Relaxed structures from a DFT study of interstitial O near the interface of amorphous HfO2 on amorphous SiO2

They can include metastable forms and reference structures, such as a clean host or a free molecule. Learned potentials proposed many of the starting structures, and made any amorphous part.

A periodic cell (Hf40O151Si35, charge -2), relaxed in r2SCAN:
226
Lattice="11 0 0 0 11 0 0 0 24.3671" pbc="T T T"
Si 8.124 2.402 0.108
Hf 7.769 7.335 0.237
O 0.621 9.001 0.492
O 1.131 3.459 0.567
O 7.234 1.178 0.702
O 9.345 2.88 1.094
Hf 4.152 7.722 1.101
Hf 10.552 4.789 1.187
O 4.792 9.848 1.188
O 2.063 0.195 1.449
O 6.051 7.417 1.391
O 8.638 5.844 1.496
O 8.722 8.707 1.469
Hf 0.044 10.628 1.532
O 4.242 1.248 1.637
Hf 7.261 10.257 1.553
Hf 2.371 2.28 1.967
O 9.119 0.157 2.081
O 0.578 5.967 2.388
O 3.281 6.549 2.541
O 2.913 8.894 2.538
O 4.112 3.51 2.596
O 0.265 1.444 2.804
Hf 5.624 2.164 2.941
O 7.399 3.049 2.911
O 5.937 0.14 2.991
O 0.095 9.137 2.999
Hf 3.789 10.601 2.968
Hf 9.282 1.948 3.102
O 9.764 4.203 3.248
Hf 7.852 5.036 3.22
O 1.533 3.557 3.395
Hf 9.232 8.359 3.416
O 7.425 9.294 3.426
Hf 1.582 7.698 3.466
O 5.927 5.439 3.73
O 2.772 1.215 3.793
Hf 3.928 5.154 3.78
O 8.191 6.75 4.327
O 8.178 0.707 4.384
Hf 0.341 4.99 4.388
O 10.729 7.074 4.452
O 2.111 5.987 4.759
O 4.436 10.028 4.817
O 5.497 1.731 4.869
Hf 1.243 2.01 4.901
Hf 6.485 10.282 4.878
O 10.065 2.399 5.098
O 2.086 8.687 5.199
O 9.355 9.131 5.322
O 3.883 3.899 5.427
O 0.31 0.218 5.46
O 7.635 4.453 5.454
O 6.097 8.291 5.517
O 4.431 6.385 5.58
Hf 6.503 6.338 5.661
O 1.265 3.847 5.862
Hf 9.258 0.306 6.011
O 10.164 5.298 6.127
Hf 4.028 8.424 6.152
Hf 9.784 7.319 6.262
Hf 4.442 2.236 6.475
Hf 9.058 3.596 6.529
O 2.449 1.612 6.58
Hf 2.721 5.134 6.67
Hf 0.994 9.858 6.734
O 7.332 10.626 6.689
O 8.439 1.782 7.127
O 7.997 6.795 7.084
O 0.413 7.935 7.251
O 2.844 9.72 7.409
O 4.921 0.49 7.502
O 3.171 6.992 7.554
O 9.941 10.176 7.598
O 5.966 2.846 7.704
O 5.074 8.716 7.909
O 0.002 2.966 8.037
O 3.421 3.619 7.998
O 1.257 5.473 8.114
O 5.785 5.716 8.12
Hf 6.829 0.918 8.204
O 0.99 0.243 8.37
Hf 1.765 2.063 8.489
O 8.785 4.18 8.469
Hf 7.763 5.956 8.938
Hf 1.672 7.395 8.872
Hf 4.036 10.315 8.982
Hf 10.807 4.559 9.222
Hf 5.105 3.972 9.291
O 9.743 6.416 9.326
Hf 4.889 7.328 9.322
O 3.338 1.224 9.524
Hf 10.273 10.632 9.517
O 8.457 1.034 9.612
O 6.126 10.404 9.582
O 3.193 8.479 9.722
O 0.447 8.885 9.714
O 6.933 7.521 9.832
O 3.781 5.749 9.951
O 5.964 2.132 10.124
O 6.892 4.553 10.215
O 1.408 3.522 10.263
Hf 7.989 2.807 10.543
O 1.061 6.274 10.581
O 9.065 9.221 10.562
O 0.085 0.948 10.737
O 9.84 3.629 10.887
Hf 10.376 7.626 10.935
Hf 7.088 9.312 10.95
O 4.01 3.594 11.054
O 5.155 8.289 11.306
O 3.927 10.549 11.293
Hf 4.257 1.625 11.403
Hf 2.575 5.007 11.423
Hf 0.302 2.536 11.798
O 9.03 6.585 12.051
Si 4.202 9.251 12.209
O 7.334 10.792 12.208
O 2.402 1.833 12.318
O 7.915 2.323 12.422
O 0.265 8.134 12.605
O 1.026 4.28 12.911
O 5.469 1.523 12.958
O 3.494 5.856 12.965
O 7.271 8.177 13.023
O 2.943 8.622 13.016
Si 7.031 1.116 13.066
Si 8.41 7.062 13.432
O 5.194 9.702 13.449
O 0.298 1.783 13.665
Si 1.843 1.367 13.789
O 2.004 10.802 13.989
Si 0.031 7.695 14.123
O 9.65 4.123 14.247
Si 6.159 8.639 14.169
Si 0.238 4.589 14.323
O 7.731 5.877 14.29
Si 4.331 5.991 14.319
O 5.354 7.267 14.414
O 9.441 7.853 14.421
Si 2.34 9.298 14.373
O 0.397 6.177 14.467
O 7.495 0.862 14.606
O 5.107 4.574 14.559
O 2.757 2.135 14.864
O 1.018 8.617 15.001
Si 8.446 4.722 15.176
O 7.031 9.346 15.344
O 3.436 9.28 15.561
O 0.793 3.99 15.714
O 3.422 6.203 15.663
O 7.245 3.781 15.774
Si 7.677 10.806 15.794
Si 5.615 3.874 15.934
O 4.932 2.422 16.233
Si 3.373 1.979 16.345
O 9.23 10.834 16.325
O 9.266 5.364 16.419
O 0.303 1.56 16.638
O 3.042 0.499 16.888
Si 0.909 3.041 17.004
Si 3.326 9.923 17.037
O 6.819 0.254 17.086
Si 4.14 6.15 17.117
O 5.056 4.799 17.168
O 2.502 2.948 17.317
Si 10.102 0.738 17.368
O 5.19 7.361 17.351
O 4.711 9.864 17.782
Si 8.902 5.753 17.94
O 7.511 6.505 17.901
O 2.307 9.022 17.913
O 9.18 1.911 18.04
O 3.014 6.395 18.248
Si 6.15 10.33 18.214
O 0.148 3.56 18.352
Si 6.378 7.465 18.447
O 6.983 8.963 18.466
O 10.044 6.668 18.587
O 10.786 10.85 18.56
O 8.671 4.394 18.767
Si 9.678 3.159 18.95
Si 2.561 7.8 18.964
O 5.989 0.137 19.588
O 1.22 7.463 19.731
O 8.602 10.969 19.757
O 5.894 6.999 19.918
Si 10.645 7.329 19.932
O 3.663 8.312 20.036
Si 10.092 10.412 19.975
O 10.053 8.819 20.136
O 9.637 2.857 20.544
Si 7.26 0.339 20.551
O 7.222 1.884 20.941
Si 4.731 7.493 20.947
O 10.326 6.407 21.215
O 10.748 0.103 21.285
Si 8.367 2.832 21.564
O 3.93 6.249 21.569
O 7.637 4.242 21.806
O 7.273 10.307 21.765
O 5.391 8.445 22.063
O 0.939 2.126 22.506
O 0.913 7.818 22.624
Si 0.41 0.585 22.688
Si 6.12 9.733 22.721
O 2.48 4.336 22.755
O 5.078 4.261 22.783
Si 10.531 6.893 22.773
Si 3.814 5.289 22.881
O 1.721 10.536 22.896
O 5.038 10.901 22.947
O 8.791 2.193 22.989
Si 6.639 4.598 23.052
O 6.816 6.14 23.345
O 9.248 7.686 23.269
Si 1.855 3.046 23.49
Si 1.532 8.969 23.568
O 10.735 5.627 23.784
O 3.102 8.889 23.977
O 10.612 0.413 24.054
O 2.97 2.05 24.114
O 6.933 9.292 24.059
O 3.799 6.191 24.197
Hf 3.624 0.026 24.291
O 7.096 3.665 24.315

A periodic cell (Hf40O151Si35, charge -2), relaxed in r2SCAN:
226
Lattice="11 0 0 0 11 0 0 0 24.3671" pbc="T T T"
O 6.993 3.719 0.018
O 3.036 2.315 0.079
Si 7.939 2.399 0.186
Hf 7.999 7.377 0.167
O 0.697 8.783 0.528
O 6.961 1.286 0.917
Hf 4.228 7.55 0.891
O 0.913 3.334 0.991
O 1.72 0.295 1.082
O 9.205 2.843 1.108
Hf 10.591 4.662 1.163
O 6.133 8.015 1.185
O 8.979 8.717 1.411
Hf 10.892 10.484 1.367
Hf 7.268 10.099 1.485
O 8.575 5.901 1.552
O 4.005 0.848 1.78
O 9 0.172 1.928
Hf 2.158 2.172 1.985
O 3.18 8.936 2.147
O 0.605 5.946 2.37
O 3.411 6.489 2.422
O 4.2 3.353 2.588
Hf 5.632 1.926 2.69
O 0.155 1.32 2.878
O 5.802 10.758 2.897
O 7.335 3.018 2.992
O 0.192 9.139 2.976
Hf 9.244 1.894 3.067
Hf 7.893 4.964 3.231
Hf 1.705 7.663 3.217
O 9.806 4.131 3.266
O 7.543 9.143 3.315
Hf 9.357 8.269 3.39
Hf 3.673 10.427 3.372
O 1.576 3.445 3.545
Hf 4.011 5.038 3.707
O 5.979 5.508 3.679
O 2.54 0.966 3.887
O 8.163 0.6 4.329
Hf 0.4 5 4.353
O 8.335 6.668 4.374
O 10.909 7.12 4.461
O 2.212 5.946 4.64
O 5.411 1.625 4.659
O 2.604 8.706 4.679
Hf 6.62 10.119 4.818
Hf 1.158 1.972 4.972
O 4.615 10.135 5.127
O 10.013 2.302 5.159
O 9.29 9.105 5.304
O 3.908 3.857 5.396
O 7.634 4.41 5.495
O 6.136 8.193 5.457
O 0.287 0.141 5.631
O 4.485 6.289 5.607
Hf 6.549 6.243 5.683
O 1.269 3.861 5.912
Hf 9.208 0.31 6.019
O 10.18 5.289 6.069
Hf 4.095 8.358 6.123
Hf 9.824 7.307 6.208
Hf 4.477 2.151 6.323
O 2.449 1.599 6.604
Hf 9.096 3.59 6.555
Hf 2.754 5.135 6.605
O 7.292 10.631 6.671
O 8.393 1.796 7.138
O 8.04 6.793 7.083
O 0.452 8.021 7.171
Hf 0.845 10.055 7.15
O 2.779 9.686 7.396
O 4.894 0.513 7.535
O 3.173 6.999 7.506
O 5.925 2.842 7.606
O 9.826 10.287 7.731
O 5.082 8.731 7.913
O 3.415 3.663 7.986
O -0.001 3.004 8.057
O 1.255 5.502 8.078
O 5.814 5.734 8.099
Hf 6.791 0.934 8.201
Hf 1.838 2.221 8.467
O 8.796 4.206 8.492
O 0.909 0.417 8.642
Hf 1.675 7.412 8.811
Hf 7.784 5.998 8.938
Hf 4.022 10.311 8.951
Hf 5.112 3.977 9.233
Hf 10.823 4.607 9.239
O 9.766 6.457 9.318
Hf 4.899 7.341 9.325
O 3.323 1.25 9.506
O 8.442 1.078 9.63
O 0.421 8.925 9.638
O 6.115 10.419 9.593
O 3.19 8.466 9.708
Hf 10.129 10.752 9.691
O 6.937 7.554 9.831
O 3.795 5.764 9.944
O 5.965 2.168 10.062
O 6.879 4.591 10.199
O 1.4 3.532 10.287
Hf 7.99 2.88 10.534
O 1.077 6.279 10.543
O 9.058 9.241 10.642
O 9.843 3.683 10.907
Hf 10.411 7.654 10.92
O 4.003 3.618 11.025
Hf 7.061 9.329 10.976
O 10.854 0.888 11.099
O 5.139 8.302 11.31
O 3.901 10.563 11.265
Hf 4.216 1.649 11.367
Hf 2.595 5.046 11.434
Hf 0.284 2.593 11.865
O 9.016 6.624 12.003
Si 4.187 9.282 12.199
O 7.335 10.853 12.179
O 2.382 1.861 12.329
O 7.862 2.408 12.408
O 0.335 8.001 12.607
O 5.432 1.55 12.91
Si 6.998 1.175 13.027
O 1.028 4.338 12.963
O 3.481 5.895 13.005
O 7.276 8.213 13.019
O 2.932 8.679 13.024
Si 8.415 7.082 13.399
O 5.201 9.74 13.419
Si 1.855 1.425 13.825
O 0.326 1.901 13.763
O 1.981 10.855 14.023
Si 0.061 7.656 14.146
Si 6.159 8.682 14.159
O 9.643 4.162 14.269
O 7.727 5.904 14.265
Si 0.241 4.582 14.395
Si 4.322 6.046 14.361
O 5.355 7.315 14.416
O 9.464 7.852 14.383
Si 2.328 9.347 14.384
O 7.442 0.934 14.568
O 5.088 4.627 14.604
O 0.415 6.166 14.614
O 2.8 2.183 14.88
O 1.011 8.646 14.99
Si 8.428 4.763 15.182
O 7.024 9.407 15.323
O 3.434 9.322 15.563
O 3.466 6.293 15.737
Si 7.646 10.881 15.75
O 7.234 3.818 15.779
O 0.725 3.922 15.79
Si 5.614 3.931 15.974
O 4.944 2.481 16.277
O 9.194 10.932 16.26
Si 3.392 2.029 16.37
O 9.201 5.401 16.449
O 0.297 1.484 16.819
O 3.093 0.543 16.897
O 6.81 0.343 17.047
Si 3.367 9.972 17.039
Si 0.892 2.992 17.092
O 5.079 4.853 17.218
Si 4.212 6.239 17.184
Si 10.008 0.703 17.442
O 2.495 2.957 17.355
O 5.331 7.39 17.4
O 4.768 9.871 17.753
Si 8.967 5.748 18.002
O 2.348 9.118 17.951
O 7.644 6.602 18.134
O 9.15 1.865 18.215
Si 6.172 10.432 18.2
O 3.107 6.532 18.329
O 0.159 3.518 18.446
O 10.218 6.596 18.539
Si 6.473 7.582 18.535
O 7.048 9.097 18.486
O 10.414 10.636 18.588
O 8.725 4.39 18.836
Si 2.608 7.928 19.034
Si 9.701 3.136 19.077
O 5.966 0.317 19.509
O 1.239 7.639 19.77
Si 10.692 7.28 19.923
O 5.952 7.198 20.016
O 3.685 8.452 20.131
Si 9.901 10.264 20.092
O 9.888 8.656 20.218
O 8.409 10.814 20.332
Si 7.029 0.567 20.684
O 9.72 2.856 20.681
O 7.24 2.153 20.79
Si 4.756 7.625 21.032
O 10.475 6.232 21.13
O 10.86 10.984 21.163
Si 8.406 2.876 21.649
O 3.972 6.324 21.564
O 7.921 4.37 22.001
O 6.425 10.995 22.042
O 5.409 8.558 22.192
O 3.584 1.2 22.441
O 2.786 4.01 22.402
O 5.3 4.285 22.497
Si 0.436 0.38 22.624
O 1.106 1.87 22.567
O 1.043 7.556 22.648
Si 3.937 5.149 22.702
Si 10.668 6.64 22.705
Si 2.62 2.456 22.869
O 1.679 10.274 22.877
Si 6.127 9.765 23.012
O 8.526 2.059 23.054
Si 6.742 4.678 23.088
O 9.398 7.488 23.172
O 6.778 6.209 23.489
Si 1.587 8.75 23.582
O 10.785 5.383 23.699
O 10.443 0.129 23.843
O 7.477 9.355 23.807
O 3.174 8.693 23.917
O 3.892 5.914 24.119
Hf 3.409 0.185 24.194
O 5.239 10.314 24.259

A periodic cell (Hf40O151Si35), relaxed in r2SCAN:
226
Lattice="11 0 0 0 11 0 0 0 24.3671" pbc="T T T"
O 7.025 3.717 0.028
Hf 8.049 7.378 0.148
Hf 3.364 10.738 0.114
Si 7.938 2.375 0.185
O 2.073 3.214 0.347
O 0.831 8.682 0.591
O 0.684 2.953 0.776
Hf 4.334 7.526 0.849
O 6.939 1.286 0.918
O 1.622 0.286 1.056
O 9.211 2.816 1.127
Hf 10.436 4.682 1.172
O 6.24 7.972 1.204
Hf 10.791 10.396 1.346
O 9.035 8.722 1.413
O 8.669 5.838 1.531
Hf 7.209 10.083 1.465
O 3.889 0.956 1.767
O 3.45 9.223 1.845
O 8.951 0.155 1.911
Hf 2.035 1.987 2.146
O 0.638 5.808 2.28
O 3.42 6.641 2.403
O 4.214 3.431 2.593
Hf 5.597 1.968 2.68
O 0.1 1.212 2.865
O 5.754 10.788 2.884
O 7.324 3.012 3.006
O 0.189 9.134 2.981
Hf 9.205 1.857 3.095
Hf 1.606 7.608 3.153
O 9.783 4.102 3.263
Hf 7.874 4.951 3.296
O 7.509 9.161 3.303
Hf 9.316 8.303 3.421
Hf 3.689 10.407 3.443
O 1.428 3.347 3.501
Hf 4.031 5.112 3.693
O 5.989 5.57 3.677
O 2.474 0.919 3.93
O 8.155 0.586 4.346
Hf 0.386 4.951 4.347
O 8.352 6.69 4.372
O 10.911 7.084 4.371
O 2.74 8.704 4.419
O 5.351 1.648 4.635
O 2.189 5.941 4.564
Hf 6.608 10.136 4.833
Hf 1.123 1.936 5.089
O 10.009 2.284 5.168
O 4.618 10.168 5.191
O 3.892 3.882 5.341
O 9.296 9.109 5.312
O 7.647 4.434 5.463
O 6.125 8.195 5.451
O 4.467 6.299 5.592
O 0.284 0.125 5.748
Hf 6.533 6.257 5.739
O 1.277 3.867 5.872
O 10.18 5.279 6.035
Hf 9.193 0.294 6.064
Hf 4.086 8.369 6.12
Hf 9.828 7.282 6.191
Hf 4.467 2.197 6.338
O 2.445 1.632 6.642
Hf 9.092 3.585 6.587
Hf 2.753 5.141 6.595
O 7.27 10.637 6.675
O 8.373 1.803 7.14
O 8.062 6.818 7.079
O 0.448 7.998 7.135
Hf 0.788 10.035 7.308
O 3.126 7.02 7.445
O 2.75 9.711 7.353
O 4.885 0.548 7.531
O 5.929 2.878 7.589
O 9.755 10.307 7.79
O 5.065 8.733 7.885
O 10.982 3.029 8.004
O 3.425 3.684 7.952
O 5.84 5.774 8.046
O 1.258 5.481 8.06
Hf 6.766 0.963 8.222
Hf 1.823 2.243 8.522
O 8.783 4.233 8.485
O 0.859 0.47 8.727
Hf 1.671 7.387 8.808
Hf 4.018 10.324 8.938
Hf 7.795 6.038 8.951
Hf 5.109 4.003 9.232
Hf 10.811 4.614 9.239
O 9.787 6.474 9.288
Hf 4.904 7.362 9.333
O 3.321 1.258 9.495
O 8.424 1.134 9.646
O 0.422 8.935 9.56
O 6.097 10.433 9.586
O 3.185 8.472 9.669
O 6.938 7.595 9.813
Hf 10.056 10.821 9.754
O 3.799 5.776 9.91
O 5.958 2.2 10.043
O 6.861 4.639 10.192
O 1.378 3.521 10.272
O 1.077 6.273 10.526
Hf 7.963 2.925 10.571
O 9.055 9.262 10.659
O 9.832 3.7 10.9
Hf 10.416 7.681 10.906
O 3.986 3.628 11.001
Hf 7.048 9.349 11.001
O 10.798 0.894 11.185
O 5.126 8.311 11.292
O 3.889 10.567 11.25
Hf 4.189 1.654 11.377
Hf 2.594 5.057 11.446
Hf 0.264 2.614 11.905
O 9.008 6.643 11.944
O 7.346 10.903 12.148
Si 4.182 9.292 12.197
O 2.363 1.872 12.324
O 7.828 2.457 12.435
O 0.353 7.98 12.584
O 5.415 1.555 12.899
Si 6.985 1.196 13.035
O 1.052 4.352 12.959
O 3.494 5.907 12.986
O 7.283 8.223 12.995
O 2.941 8.685 13.031
Si 8.421 7.079 13.361
O 5.226 9.748 13.39
Si 1.86 1.432 13.838
O 0.334 1.921 13.79
O 1.997 10.862 14.014
Si 0.076 7.653 14.132
Si 6.169 8.682 14.149
O 9.667 4.173 14.239
O 7.737 5.892 14.213
O 9.475 7.838 14.342
Si 0.262 4.588 14.405
Si 4.333 6.048 14.352
O 5.365 7.318 14.391
Si 2.336 9.356 14.393
O 7.428 0.931 14.565
O 5.089 4.625 14.583
O 0.445 6.172 14.616
O 2.818 2.186 14.876
O 1.006 8.661 14.973
Si 8.435 4.758 15.148
O 7.033 9.402 15.311
O 3.44 9.32 15.575
O 7.243 3.81 15.737
O 3.481 6.301 15.727
Si 7.644 10.879 15.748
O 0.728 3.913 15.796
Si 5.626 3.929 15.953
O 4.961 2.48 16.266
O 9.191 10.934 16.252
Si 3.412 2.028 16.369
O 9.194 5.395 16.423
O 0.308 1.462 16.834
O 3.119 0.54 16.897
O 6.797 0.331 17.04
Si 0.905 2.975 17.095
Si 3.376 9.969 17.054
O 5.099 4.855 17.198
Si 4.237 6.243 17.17
Si 10.011 0.681 17.444
O 2.508 2.949 17.353
O 5.366 7.388 17.373
O 4.764 9.857 17.798
Si 8.98 5.72 17.983
O 2.348 9.12 17.967
O 9.161 1.834 18.239
O 7.674 6.593 18.153
Si 6.183 10.418 18.202
O 3.143 6.542 18.326
O 0.175 3.499 18.451
O 10.25 6.55 18.513
Si 6.497 7.575 18.519
O 7.072 9.091 18.483
O 10.384 10.587 18.583
O 8.74 4.365 18.826
Si 2.617 7.922 19.037
Si 9.718 3.116 19.076
O 6.011 0.3 19.522
O 1.254 7.604 19.782
Si 10.708 7.227 19.899
O 5.953 7.192 19.997
Si 9.911 10.201 20.089
O 3.676 8.444 20.162
O 9.891 8.592 20.222
O 8.441 10.767 20.432
Si 7.056 0.541 20.709
O 9.753 2.834 20.686
O 7.269 2.127 20.822
Si 4.768 7.606 21.02
O 10.491 6.156 21.102
O 10.936 10.89 21.137
O 3.993 6.302 21.573
Si 8.447 2.85 21.657
O 7.982 4.35 22.023
O 6.381 10.998 22.062
O 5.444 8.521 22.196
O 2.834 3.968 22.437
O 5.355 4.269 22.475
Si 0.458 0.267 22.611
O 1.092 1.789 22.571
Si 3.993 5.124 22.694
Si 10.688 6.523 22.672
O 1.076 7.413 22.659
O 1.714 10.177 22.908
Si 6.177 9.725 22.997
O 8.564 2.036 23.074
Si 2.403 2.566 23.127
Si 6.788 4.664 23.083
O 9.475 7.419 23.189
O 3.508 1.435 23.394
O 6.829 6.194 23.503
Si 1.605 8.616 23.562
O 10.784 5.264 23.695
O 3.216 8.57 23.816
O 7.546 9.325 23.769
O 10.438 10.982 23.802
O 3.971 5.86 24.133
O 5.328 10.195 24.317

A periodic cell (Hf40O151Si35), relaxed in r2SCAN:
226
Lattice="11 0 0 0 11 0 0 0 24.3671" pbc="T T T"
Si 7.95 2.429 0.135
Hf 8.036 7.277 0.244
Hf 3.369 10.695 0.152
O 0.845 8.751 0.602
O 1.075 3.449 0.769
O 6.974 1.319 0.87
Hf 4.364 7.592 0.899
O 9.245 2.885 1.038
O 1.676 0.356 1.056
Hf 10.421 4.801 1.07
O 6.311 7.849 1.232
O 9.069 8.727 1.341
Hf 7.293 10.085 1.434
Hf 10.86 10.478 1.384
O 8.561 5.917 1.729
O 3.991 0.902 1.78
O 8.98 0.182 1.89
O 3.427 9.24 1.897
Hf 2.219 2.143 2.001
O 0.582 5.927 2.199
O 3.441 6.672 2.429
O 4.181 3.4 2.537
Hf 5.64 1.958 2.644
O 0.145 1.321 2.781
O 5.854 10.785 2.876
Hf 9.246 1.901 3.037
O 7.362 3.008 2.99
O 0.184 9.163 2.986
O 9.842 4.128 3.152
Hf 1.639 7.666 3.17
O 7.548 9.109 3.234
O 1.524 3.42 3.45
Hf 7.883 4.933 3.402
Hf 9.344 8.239 3.355
Hf 3.745 10.47 3.461
Hf 4.018 5.091 3.681
O 5.982 5.512 3.721
O 2.514 0.975 3.851
O 8.188 0.586 4.3
Hf 0.401 4.975 4.287
O 8.366 6.691 4.445
O 10.934 7.103 4.354
O 2.195 5.969 4.537
O 2.736 8.765 4.456
O 5.314 1.665 4.583
Hf 6.692 10.067 4.802
Hf 1.152 1.971 4.973
O 10.026 2.317 5.106
O 9.267 9.106 5.247
O 4.703 10.156 5.176
O 3.886 3.887 5.33
O 6.153 8.157 5.449
O 7.674 4.422 5.517
O 0.296 0.147 5.641
O 4.455 6.3 5.596
O 1.268 3.88 5.827
Hf 6.523 6.227 5.803
Hf 9.213 0.32 6.008
O 10.195 5.296 5.986
Hf 4.105 8.37 6.112
Hf 9.801 7.297 6.162
Hf 4.465 2.189 6.31
O 2.442 1.637 6.584
Hf 9.175 3.584 6.601
Hf 2.739 5.15 6.581
O 7.299 10.643 6.645
O 8.399 1.811 7.111
O 8.074 6.824 7.113
O 0.44 8.026 7.109
Hf 0.822 10.061 7.188
O 2.776 9.716 7.326
O 3.112 7.028 7.433
O 4.892 0.541 7.51
O 5.927 2.865 7.572
O 9.799 10.301 7.719
O 3.42 3.683 7.93
O 5.077 8.719 7.88
O 10.992 3.044 7.985
O 1.241 5.494 8.044
O 5.852 5.763 8.028
Hf 6.783 0.952 8.188
Hf 1.831 2.233 8.477
O 8.81 4.238 8.485
O 0.882 0.453 8.645
Hf 1.649 7.407 8.783
Hf 4.025 10.324 8.922
Hf 7.805 6.024 8.97
Hf 5.116 3.983 9.216
Hf 10.823 4.616 9.254
O 9.786 6.463 9.325
Hf 4.896 7.358 9.335
O 3.32 1.254 9.476
O 8.43 1.103 9.619
O 0.409 8.933 9.579
O 6.102 10.426 9.569
O 3.178 8.472 9.652
Hf 10.091 10.774 9.694
O 6.927 7.572 9.829
O 3.813 5.758 9.898
O 5.962 2.178 10.031
O 6.869 4.604 10.178
O 1.388 3.512 10.255
O 1.085 6.271 10.514
Hf 7.969 2.881 10.567
O 9.051 9.254 10.641
O 9.836 3.667 10.894
Hf 10.414 7.676 10.922
O 3.991 3.613 10.981
Hf 7.049 9.347 10.989
O 10.836 0.878 11.105
O 3.885 10.563 11.245
O 5.118 8.314 11.29
Hf 4.2 1.644 11.364
Hf 2.594 5.042 11.421
Hf 0.28 2.58 11.879
O 9.008 6.645 11.978
Si 4.175 9.291 12.198
O 7.33 10.88 12.166
O 2.376 1.867 12.32
O 7.837 2.419 12.435
O 0.362 7.982 12.591
O 5.414 1.552 12.898
O 1.021 4.339 12.942
O 3.494 5.88 12.965
O 7.268 8.221 13.009
O 2.941 8.669 13.035
Si 6.979 1.177 13.052
Si 8.418 7.096 13.389
O 5.207 9.745 13.402
Si 1.867 1.419 13.829
O 0.333 1.882 13.761
O 2.022 10.851 14.011
Si 0.074 7.657 14.137
Si 6.146 8.673 14.156
O 9.639 4.176 14.272
O 7.741 5.927 14.273
Si 4.315 6.032 14.34
Si 0.241 4.584 14.39
O 5.338 7.308 14.392
O 9.477 7.87 14.352
Si 2.344 9.343 14.399
O 7.402 0.912 14.593
O 5.088 4.62 14.591
O 0.424 6.167 14.608
O 2.81 2.18 14.877
O 1.01 8.656 14.982
Si 8.437 4.786 15.2
O 7 9.386 15.333
O 3.431 9.301 15.597
O 3.423 6.276 15.692
O 0.728 3.893 15.767
O 7.233 3.854 15.801
Si 7.61 10.859 15.78
Si 5.605 3.937 15.975
O 4.946 2.479 16.28
O 9.157 10.902 16.294
Si 3.396 2.018 16.373
O 9.234 5.415 16.467
O 0.278 1.453 16.835
O 3.089 0.528 16.892
O 6.759 0.299 17.08
Si 0.882 2.968 17.076
Si 3.333 9.955 17.074
O 5.03 4.857 17.204
Si 4.145 6.228 17.151
O 2.482 2.935 17.353
O 5.242 7.401 17.366
Si 9.987 0.675 17.461
O 4.703 9.86 17.852
Si 8.909 5.745 18.011
O 7.532 6.521 18.048
O 2.281 9.102 17.969
O 9.123 1.844 18.215
Si 6.142 10.379 18.237
O 3.035 6.511 18.297
O 0.134 3.522 18.413
Si 6.403 7.534 18.486
O 7.019 9.034 18.48
O 10.38 10.621 18.638
O 10.065 6.658 18.661
O 8.699 4.377 18.836
Si 9.684 3.126 19.043
Si 2.546 7.892 19.03
O 5.982 0.208 19.592
O 1.209 7.54 19.826
O 5.885 7.131 19.969
Si 10.645 7.288 20.02
O 3.627 8.419 20.128
Si 9.944 10.303 20.173
O 9.962 8.699 20.414
O 8.439 10.785 20.473
O 9.722 2.837 20.649
Si 7.034 0.516 20.754
O 7.218 2.107 20.793
Si 4.727 7.605 20.999
O 10.939 0.074 21.188
O 10.38 6.228 21.241
Si 8.403 2.847 21.599
O 3.939 6.364 21.64
O 7.907 4.344 21.913
O 5.434 8.548 22.122
O 6.417 10.995 22.147
O 5.271 4.324 22.5
Si 0.459 0.398 22.689
O 2.605 4.296 22.661
Si 10.938 6.119 22.747
O 0.955 1.96 22.764
Si 3.937 5.207 22.785
O 1.093 7.286 22.805
O 1.676 10.197 22.901
O 8.554 2.062 23.022
Si 6.754 4.698 23.003
Si 6.211 9.657 22.996
O 0.259 4.587 23.272
O 6.937 6.249 23.338
O 3.587 1.421 23.512
Si 1.572 3.313 23.506
Si 1.593 8.626 23.57
O 7.596 9.178 23.704
O 10.429 0.01 23.848
O 3.208 8.582 23.819
O 9.86 6.378 23.959
O 4.081 5.943 24.218
O 2.952 2.458 24.306
O 7.045 3.781 24.33
O 5.377 10.051 24.361
